Relaxed structures from a DFT study of CoCp2 adsorbed on bare Ir(111)

They can include metastable forms and reference structures, such as a clean host or a free molecule. Learned potentials proposed many of the starting structures, and made any amorphous part.

A slab (C10CoH10Ir64), relaxed in r2SCAN+rVV10 with the first 32 atoms held:
85
Lattice="10.8437 0 0 -5.4218 9.3909 0 0 0 28" pbc="T T F"
Ir 0 1.565 5
Ir 2.711 1.565 5
Ir 5.422 1.565 5
Ir 8.133 1.565 5
Ir -1.355 3.913 5
Ir 1.355 3.913 5
Ir 4.066 3.913 5
Ir 6.777 3.913 5
Ir -2.711 6.261 5
Ir 0 6.261 5
Ir 2.711 6.261 5
Ir 5.422 6.261 5
Ir -4.066 8.608 5
Ir -1.355 8.608 5
Ir 1.355 8.608 5
Ir 4.066 8.608 5
Ir 1.355 0.783 7.213
Ir 4.066 0.783 7.213
Ir 6.777 0.783 7.213
Ir 9.488 0.783 7.213
Ir 0 3.13 7.213
Ir 2.711 3.13 7.213
Ir 5.422 3.13 7.213
Ir 8.133 3.13 7.213
Ir -1.355 5.478 7.213
Ir 1.355 5.478 7.213
Ir 4.066 5.478 7.213
Ir 6.777 5.478 7.213
Ir -2.711 7.826 7.213
Ir 0 7.826 7.213
Ir 2.711 7.826 7.213
Ir 5.422 7.826 7.213
Ir 0.003 0 9.377
Ir 2.719 0.002 9.378
Ir 1.36 2.349 9.374
Ir -1.349 2.351 9.386
Ir 4.066 2.359 9.393
Ir 6.78 2.351 9.377
Ir -2.696 4.688 9.392
Ir 0.016 4.696 9.428
Ir 2.711 4.699 9.441
Ir 5.417 4.69 9.397
Ir -1.341 7.035 9.39
Ir 1.372 7.013 9.445
Ir 4.068 7.04 9.393
Ir 6.786 7.021 9.416
Ir 0.008 9.382 9.383
Ir 2.713 9.382 9.376
Ir 0.008 1.569 11.548
Ir 2.705 1.569 11.55
Ir 8.123 1.558 11.549
Ir 6.784 3.876 11.541
Ir -2.739 6.317 11.546
Ir -1.351 8.649 11.548
Ir 4.065 8.666 11.536
Ir 5.429 1.563 11.553
Ir -1.365 3.875 11.607
Ir 1.358 3.881 11.617
Ir 5.46 6.291 11.607
Ir -4.069 8.649 11.552
Ir 1.34 8.649 11.564
Ir 4.065 3.86 11.653
Ir -0.038 6.268 11.779
Ir 2.684 6.317 11.784
C 4.328 5.819 13.367
H 5.426 6.242 13.448
C -1.385 4.369 13.629
C -1.273 5.873 13.566
H -2.237 6.445 13.588
C 4.108 4.392 13.715
Co 1.265 5.236 13.696
H 8.507 4.001 14.035
C 3.322 6.628 14.017
H 4.965 3.847 14.116
H 3.403 7.701 14.131
C -0.222 3.99 14.476
C 2.918 4.42 14.611
C -0.312 6.27 14.607
H 0.012 2.961 14.715
H -0.162 7.293 14.925
C 2.645 5.781 14.966
H 2.684 3.572 15.244
C 0.113 5.097 15.295
H 2.279 6.161 15.909
H 0.614 5.053 16.251

A slab (C10CoH10Ir64), relaxed in r2SCAN+rVV10 with the first 32 atoms held:
85
Lattice="10.8437 0 0 -5.4218 9.3909 0 0 0 28" pbc="T T F"
Ir 0 1.565 5
Ir 2.711 1.565 5
Ir 5.422 1.565 5
Ir 8.133 1.565 5
Ir -1.355 3.913 5
Ir 1.355 3.913 5
Ir 4.066 3.913 5
Ir 6.777 3.913 5
Ir -2.711 6.261 5
Ir 0 6.261 5
Ir 2.711 6.261 5
Ir 5.422 6.261 5
Ir -4.066 8.608 5
Ir -1.355 8.608 5
Ir 1.355 8.608 5
Ir 4.066 8.608 5
Ir 1.355 0.783 7.213
Ir 4.066 0.783 7.213
Ir 6.777 0.783 7.213
Ir 9.488 0.783 7.213
Ir 0 3.13 7.213
Ir 2.711 3.13 7.213
Ir 5.422 3.13 7.213
Ir 8.133 3.13 7.213
Ir -1.355 5.478 7.213
Ir 1.355 5.478 7.213
Ir 4.066 5.478 7.213
Ir 6.777 5.478 7.213
Ir -2.711 7.826 7.213
Ir 0 7.826 7.213
Ir 2.711 7.826 7.213
Ir 5.422 7.826 7.213
Ir -1.348 2.345 9.394
Ir 1.361 2.345 9.394
Ir 4.072 2.345 9.394
Ir 6.784 2.344 9.394
Ir -2.704 4.692 9.394
Ir 0.005 4.693 9.394
Ir 2.716 4.692 9.394
Ir 5.428 4.692 9.393
Ir -4.062 7.041 9.392
Ir -1.349 7.039 9.395
Ir 1.361 7.039 9.394
Ir 4.074 7.041 9.391
Ir -5.416 9.387 9.392
Ir -2.705 9.388 9.393
Ir 0.006 9.387 9.394
Ir 2.718 9.387 9.392
Ir 0.005 1.559 11.565
Ir 2.717 1.561 11.569
Ir 5.426 1.563 11.569
Ir 8.136 1.56 11.567
Ir -1.358 3.904 11.568
Ir 1.368 3.906 11.564
Ir 4.073 3.91 11.568
Ir 6.778 3.909 11.567
Ir -2.712 6.261 11.563
Ir 0.007 6.267 11.568
Ir 2.72 6.26 11.564
Ir 5.427 6.258 11.567
Ir -4.061 8.606 11.567
Ir -1.352 8.611 11.567
Ir 1.362 8.61 11.567
Ir 4.071 8.606 11.567
C -1.151 5.508 14.534
C 0.19 5.995 14.531
H -2.045 6.114 14.509
H 0.488 7.033 14.54
H -1.96 3.421 14.593
C 0.264 3.689 14.626
C -1.106 4.082 14.562
C 1.064 4.868 14.606
H 2.142 4.906 14.643
H 0.631 2.674 14.677
Co -0.186 4.878 16.218
H -2.121 6.233 17.705
H 8.793 3.542 17.817
C -1.234 5.625 17.796
C 0.109 6.104 17.822
H 0.415 7.136 17.752
H 0.531 2.783 17.923
C 0.169 3.799 17.911
C -1.197 4.201 17.857
C 0.977 4.975 17.89
H 2.055 5.003 17.883

A slab (C10CoH10Ir64), relaxed in rev-vdW-DF2 with the first 32 atoms held:
85
Lattice="10.9141 0 0 -5.4571 9.4519 0 0 0 28.182" pbc="T T F"
Ir 0 1.575 5.033
Ir 2.729 1.575 5.033
Ir 5.457 1.575 5.033
Ir 8.186 1.575 5.033
Ir -1.364 3.938 5.033
Ir 1.364 3.938 5.033
Ir 4.092 3.938 5.033
Ir 6.821 3.938 5.033
Ir -2.729 6.302 5.033
Ir 0 6.302 5.033
Ir 2.729 6.302 5.033
Ir 5.457 6.302 5.033
Ir -4.092 8.664 5.033
Ir -1.364 8.664 5.033
Ir 1.364 8.664 5.033
Ir 4.092 8.664 5.033
Ir 1.364 0.788 7.26
Ir 4.092 0.788 7.26
Ir 6.821 0.788 7.26
Ir 9.55 0.788 7.26
Ir 0 3.15 7.26
Ir 2.729 3.15 7.26
Ir 5.457 3.15 7.26
Ir 8.186 3.15 7.26
Ir -1.364 5.514 7.26
Ir 1.364 5.514 7.26
Ir 4.092 5.514 7.26
Ir 6.821 5.514 7.26
Ir -2.729 7.877 7.26
Ir 0 7.877 7.26
Ir 2.729 7.877 7.26
Ir 5.457 7.877 7.26
Ir 1.37 2.361 9.432
Ir 6.822 2.366 9.443
Ir -2.723 9.448 9.446
Ir 0.003 9.445 9.447
Ir 2.73 9.441 9.445
Ir 5.454 9.449 9.444
Ir -1.356 2.371 9.455
Ir 4.095 2.377 9.457
Ir -2.711 4.721 9.456
Ir 0.017 4.73 9.492
Ir 2.734 4.736 9.513
Ir 5.447 4.727 9.464
Ir -1.35 7.08 9.458
Ir 1.371 7.069 9.492
Ir 4.093 7.076 9.461
Ir 6.828 7.074 9.454
Ir 0.014 1.578 11.626
Ir 2.722 1.574 11.629
Ir 5.46 1.572 11.631
Ir 8.175 1.57 11.629
Ir 6.837 3.912 11.619
Ir -2.775 6.338 11.601
Ir -4.103 8.682 11.629
Ir -1.369 8.692 11.629
Ir 1.346 8.698 11.638
Ir 4.095 8.706 11.614
Ir -1.368 3.916 11.704
Ir 1.377 3.899 11.674
Ir 4.107 3.92 11.748
Ir 5.45 6.291 11.679
Ir -0.054 6.314 11.843
Ir 2.714 6.369 11.846
Co 1.416 5.26 13.714
C 4.882 5.891 13.653
C -1.259 4.416 13.752
C 4.369 4.465 13.823
C -1.096 5.921 13.761
H -2.026 6.529 13.808
C 3.655 6.721 13.899
H 3.777 7.797 14.067
H 5.092 3.727 14.197
H -2.214 4.053 14.177
H 5.749 6.149 14.292
C -0.074 3.956 14.536
H 0.149 2.902 14.703
C 3.149 4.582 14.671
C -0.075 6.231 14.773
C 2.843 5.969 14.86
H 0.118 7.239 15.139
H 2.879 3.78 15.361
C 0.36 5.011 15.382
H 2.442 6.433 15.763
H 0.941 4.91 16.297

A slab (C10CoH10Ir64), relaxed in vdW-DF2 with the first 32 atoms held:
85
Lattice="11.2731 0 0 -5.6365 9.7628 0 0 0 29.1088" pbc="T T F"
Ir 0 1.627 5.198
Ir 2.818 1.627 5.198
Ir 5.637 1.627 5.198
Ir 8.455 1.627 5.198
Ir -1.409 4.068 5.198
Ir 1.409 4.068 5.198
Ir 4.227 4.068 5.198
Ir 7.045 4.068 5.198
Ir -2.818 6.509 5.198
Ir 0 6.509 5.198
Ir 2.818 6.509 5.198
Ir 5.637 6.509 5.198
Ir -4.227 8.949 5.198
Ir -1.409 8.949 5.198
Ir 1.409 8.949 5.198
Ir 4.227 8.949 5.198
Ir 1.409 0.814 7.499
Ir 4.227 0.814 7.499
Ir 7.045 0.814 7.499
Ir 9.864 0.814 7.499
Ir 0 3.254 7.499
Ir 2.818 3.254 7.499
Ir 5.637 3.254 7.499
Ir 8.455 3.254 7.499
Ir -1.409 5.695 7.499
Ir 1.409 5.695 7.499
Ir 4.227 5.695 7.499
Ir 7.045 5.695 7.499
Ir -2.818 8.136 7.499
Ir 0 8.136 7.499
Ir 2.818 8.136 7.499
Ir 5.637 8.136 7.499
Ir 5.634 0.009 9.748
Ir 1.414 2.447 9.749
Ir 7.049 2.446 9.744
Ir -1.412 7.318 9.737
Ir 0 -0.001 9.751
Ir 2.819 0.004 9.752
Ir 8.463 0 9.751
Ir -1.402 2.46 9.779
Ir 4.229 2.468 9.777
Ir -2.805 4.879 9.774
Ir 0.002 4.873 9.797
Ir 2.828 4.874 9.79
Ir 5.632 4.881 9.791
Ir 1.417 7.308 9.758
Ir 4.25 7.301 9.763
Ir 7.035 7.302 9.783
Ir 0.027 1.615 12.005
Ir 2.816 1.622 12.015
Ir 5.642 1.623 12.013
Ir 8.448 1.616 12.011
Ir 7.087 4.026 11.99
Ir -2.809 6.538 12.002
Ir -4.227 8.965 12.021
Ir -1.412 8.958 12.008
Ir 1.397 8.99 12.02
Ir 4.222 8.968 12.01
Ir 1.403 4.029 12.067
Ir 5.614 6.522 12.129
Ir -0.011 6.573 12.051
Ir 2.764 6.596 12.05
Ir -1.408 4.074 12.183
Ir 4.258 4.056 12.177
Co 1.667 5.432 14.005
C 4.59 4.586 14.347
C 5.357 5.89 14.308
C -1.282 4.142 14.434
H 6.418 5.858 14.534
H 9.376 3.262 14.627
H 5.142 3.705 14.668
H -2.782 5.814 14.782
C 0.097 4.041 15.005
C -1.791 5.431 14.969
C 4.548 6.859 15.023
H 0.627 3.102 15.072
C 3.343 4.867 15.116
H 4.825 7.893 15.173
C 3.392 6.261 15.516
H 2.921 4.079 15.731
C -0.825 6.054 15.712
C 0.348 5.19 15.78
H 2.684 6.768 16.157
H -0.904 7.025 16.181
H 1.09 5.262 16.562
